Relaxed structures: P-3m1 MgCl2(0001) on Fdd2 PdF4(110)

6 cells of MgCl2(0001) on 2 of PdF4(110), with [1-100] along [1-10]; the film is strained by +4.7% and +3.0% in the plane and −2.4% along its normal. The learned potential PET-MAD placed the film on the substrate, for up to three pairs of terminations. DFT then relaxed up to 6 Å on each side of the interface, with the rest of the substrate held and the rest of the film rigid, and the same atoms of each slab alone.

The interface (48 Cl, 112 F, 24 Mg and 28 Pd atoms), relaxed in r2SCAN+rVV10:
212
Lattice="0 6.555 0 -11.1724 0 0 0 0 60.48" pbc="T T F"
F -5.615 5.592 7.538
F -0.029 5.592 7.538
F -10.971 2.624 7.965
F -5.385 2.624 7.965
F -9.782 0.596 9.234
F -6.985 0.557 9.185
F -4.195 0.596 9.234
F -1.399 0.557 9.185
Pd -9.864 2.524 9.424
Pd -4.278 2.524 9.424
Pd -5.698 5.806 9.368
Pd -0.112 5.806 9.368
F -6.967 4.477 9.521
F -1.381 4.477 9.521
F -9.793 4.456 9.569
F -4.207 4.456 9.569
F -11.147 2.358 10.744
F -5.561 2.358 10.744
F -8.422 2.415 10.806
F -2.835 2.415 10.806
F -8.343 6.071 11.399
F -5.632 6.055 11.354
F -2.757 6.071 11.399
F -0.046 6.055 11.354
F -9.748 3.988 12.537
F -6.99 4.016 12.538
F -4.161 3.988 12.537
F -1.404 4.016 12.538
Pd -8.475 2.67 12.732
Pd -2.889 2.67 12.732
Pd -7.071 5.946 12.726
Pd -1.485 5.946 12.726
F -9.744 1.347 12.921
F -6.986 1.323 12.894
F -4.157 1.347 12.921
F -1.399 1.323 12.894
F -11.171 5.831 14.081
F -8.334 5.821 14.073
F -5.585 5.831 14.081
F -2.748 5.821 14.073
F -11.127 2.937 14.663
F -8.378 2.927 14.655
F -5.541 2.937 14.663
F -2.791 2.927 14.655
F -9.774 0.868 15.83
F -6.937 0.86 15.82
F -4.188 0.868 15.83
F -1.351 0.86 15.82
Pd -9.859 2.8 16.006
Pd -4.273 2.8 16.006
Pd -5.669 6.078 16.006
Pd -0.083 6.078 16.006
F -9.774 4.732 16.182
F -6.937 4.741 16.191
F -4.188 4.732 16.182
F -1.351 4.741 16.191
F -11.127 2.663 17.348
F -5.541 2.663 17.348
F -8.378 2.673 17.356
F -2.791 2.673 17.356
F -11.171 6.324 17.93
F -8.334 6.334 17.938
F -5.585 6.324 17.93
F -2.748 6.334 17.938
F -9.73 4.256 19.095
F -6.981 4.265 19.105
F -4.144 4.256 19.095
F -1.395 4.265 19.105
Pd -8.462 2.919 19.281
Pd -2.876 2.919 19.281
Pd -7.066 6.197 19.281
Pd -1.479 6.197 19.281
F -9.73 1.583 19.467
F -6.981 1.574 19.457
F -4.144 1.583 19.467
F -1.395 1.574 19.457
F -11.171 6.07 20.632
F -8.334 6.06 20.624
F -5.585 6.07 20.632
F -2.748 6.06 20.624
F -11.127 3.176 21.214
F -8.378 3.166 21.205
F -5.541 3.176 21.214
F -2.791 3.166 21.205
F -9.774 1.107 22.38
F -6.937 1.098 22.37
F -4.188 1.107 22.38
F -1.351 1.098 22.37
Pd -9.859 3.039 22.556
Pd -4.273 3.039 22.556
Pd -5.669 6.316 22.556
Pd -0.083 6.316 22.556
F -9.774 4.971 22.732
F -6.937 4.979 22.742
F -4.188 4.971 22.732
F -1.351 4.979 22.742
F -11.127 2.902 23.899
F -8.378 2.912 23.907
F -5.541 2.902 23.899
F -2.791 2.912 23.907
F -11.171 0.008 24.481
F -8.334 0.018 24.489
F -5.585 0.008 24.481
F -2.748 0.018 24.489
F -9.734 4.499 25.629
F -4.152 4.485 25.643
F -6.982 4.51 25.653
F -1.399 4.506 25.656
Pd -8.47 3.17 25.822
Pd -2.881 3.159 25.822
Pd -7.065 6.441 25.835
Pd -1.478 6.438 25.833
F -6.997 1.818 26.033
F -4.154 1.839 26.029
F -1.404 1.814 26.021
F -9.748 1.856 26.035
F -8.325 6.306 27.18
F -5.628 6.311 27.201
F -2.738 6.303 27.177
F -0.042 6.319 27.202
F -8.412 3.447 27.747
F -2.817 3.412 27.745
F -5.524 3.429 27.822
F -11.128 3.516 27.8
F -9.771 1.415 28.944
F -4.17 1.333 28.984
F -1.35 1.409 29.025
F -6.925 1.32 29.09
Pd -9.86 3.343 29.119
Pd -4.249 3.264 29.134
Pd -0.08 0.071 29.175
Pd -5.652 6.533 29.186
F -4.156 5.189 29.327
F -9.765 5.268 29.35
F -6.922 5.204 29.402
F -1.354 5.309 29.428
F -10.947 3.235 30.601
F -5.272 3.134 30.661
F -5.535 0.171 31.025
F -11.145 0.346 31.003
Cl -9.089 1.788 33.193
Cl -1.677 1.803 33.2
Cl -10.96 5.025 33.234
Cl -7.255 5.048 33.2
Cl -3.513 5.056 33.186
Cl -5.379 1.834 33.273
Mg -10.968 2.865 34.513
Mg -9.101 6.149 34.509
Mg -5.383 6.149 34.492
Mg -1.658 6.156 34.493
Mg -7.256 2.892 34.553
Mg -3.506 2.895 34.56
Cl -10.967 0.69 35.83
Cl -7.246 0.681 35.845
Cl -3.514 0.678 35.843
Cl -9.108 3.962 35.865
Cl -5.379 4 35.867
Cl -1.654 3.975 35.861
Cl -9.103 1.806 38.899
Cl -5.379 1.806 38.899
Cl -1.655 1.806 38.899
Cl -10.965 5.084 38.899
Cl -7.241 5.084 38.899
Cl -3.517 5.084 38.899
Mg -10.966 2.897 40.213
Mg -7.241 2.897 40.213
Mg -3.517 2.897 40.213
Mg -9.104 6.175 40.213
Mg -5.379 6.175 40.213
Mg -1.655 6.175 40.213
Cl -10.966 0.71 41.527
Cl -7.242 0.71 41.527
Cl -3.518 0.71 41.527
Cl -9.104 3.988 41.527
Cl -5.38 3.988 41.527
Cl -1.656 3.988 41.527
Cl -9.103 1.806 44.603
Cl -5.379 1.806 44.603
Cl -1.655 1.806 44.603
Cl -10.965 5.084 44.603
Cl -7.241 5.084 44.603
Cl -3.517 5.084 44.603
Mg -10.966 2.897 45.917
Mg -7.241 2.897 45.917
Mg -3.517 2.897 45.917
Mg -9.104 6.175 45.917
Mg -5.379 6.175 45.917
Mg -1.655 6.175 45.917
Cl -10.966 0.71 47.231
Cl -7.242 0.71 47.231
Cl -3.518 0.71 47.231
Cl -9.104 3.988 47.231
Cl -5.38 3.988 47.231
Cl -1.656 3.988 47.231
Cl -9.111 1.815 50.309
Cl -5.386 1.815 50.309
Cl -1.662 1.815 50.309
Cl -10.973 5.092 50.309
Cl -7.249 5.092 50.309
Cl -3.524 5.092 50.309
Mg -10.975 2.905 51.623
Mg -7.251 2.905 51.623
Mg -3.526 2.905 51.623
Mg -9.113 6.183 51.623
Mg -5.389 6.183 51.623
Mg -1.664 6.183 51.623
Cl -10.971 0.721 52.948
Cl -7.247 0.721 52.948
Cl -3.523 0.721 52.948
Cl -9.109 3.998 52.948
Cl -5.385 3.998 52.948
Cl -1.661 3.998 52.948

The strained slab of P-3m1 MgCl2(0001) alone (48 Cl and 24 Mg atoms), relaxed in r2SCAN+rVV10:
72
Lattice="0 6.555 0 -11.1724 0 0 0 0 33.6" pbc="T T F"
Cl -9.112 1.79 6.924
Cl -5.387 1.792 6.923
Cl -1.663 1.79 6.923
Cl -10.972 5.07 6.925
Cl -7.248 5.069 6.924
Cl -3.523 5.069 6.925
Mg -10.974 2.884 8.247
Mg -7.25 2.883 8.246
Mg -3.526 2.884 8.246
Mg -9.111 6.162 8.248
Mg -5.387 6.162 8.246
Mg -1.663 6.162 8.247
Cl -10.972 0.695 9.56
Cl -7.247 0.694 9.562
Cl -3.524 0.696 9.56
Cl -9.11 3.973 9.562
Cl -5.388 3.974 9.56
Cl -1.663 3.973 9.562
Cl -9.101 1.806 12.628
Cl -5.377 1.806 12.628
Cl -1.652 1.806 12.628
Cl -10.963 5.083 12.628
Cl -7.239 5.083 12.628
Cl -3.515 5.083 12.628
Mg -10.963 2.896 13.942
Mg -7.239 2.896 13.942
Mg -3.515 2.896 13.942
Mg -9.101 6.174 13.942
Mg -5.377 6.174 13.942
Mg -1.653 6.174 13.942
Cl -10.963 0.709 15.256
Cl -7.239 0.709 15.256
Cl -3.515 0.709 15.256
Cl -9.101 3.987 15.256
Cl -5.377 3.987 15.256
Cl -1.653 3.987 15.256
Cl -9.101 1.806 18.332
Cl -5.377 1.806 18.332
Cl -1.652 1.806 18.332
Cl -10.963 5.083 18.332
Cl -7.239 5.083 18.332
Cl -3.515 5.083 18.332
Mg -10.963 2.896 19.646
Mg -7.239 2.896 19.646
Mg -3.515 2.896 19.646
Mg -9.101 6.174 19.646
Mg -5.377 6.174 19.646
Mg -1.653 6.174 19.646
Cl -10.963 0.709 20.96
Cl -7.239 0.709 20.96
Cl -3.515 0.709 20.96
Cl -9.101 3.987 20.96
Cl -5.377 3.987 20.96
Cl -1.653 3.987 20.96
Cl -9.108 1.814 24.038
Cl -5.384 1.814 24.038
Cl -1.66 1.814 24.038
Cl -10.97 5.091 24.038
Cl -7.246 5.091 24.038
Cl -3.522 5.091 24.038
Mg -10.972 2.904 25.352
Mg -7.248 2.904 25.352
Mg -3.524 2.904 25.352
Mg -9.11 6.182 25.352
Mg -5.386 6.182 25.352
Mg -1.662 6.182 25.352
Cl -10.969 0.72 26.677
Cl -7.245 0.72 26.677
Cl -3.52 0.72 26.677
Cl -9.107 3.997 26.677
Cl -5.383 3.997 26.677
Cl -1.659 3.997 26.677
